Relaxed crystal structures

Cs2PoO3 (P-3), relaxed in PBE:
{"group": "P-3", "cell": {"a": 7.026, "c": 8.041}, "sites": [["Cs", "1a", 0, 0, 0], ["Cs", "1b", 0, 0, 0.5], ["Cs", "2d", "1/3", "2/3", 0.6247], ["Po", "2d", "1/3", "2/3", 0.1504], ["O", "6g", 0.113, 0.3896, 0.2624]]}
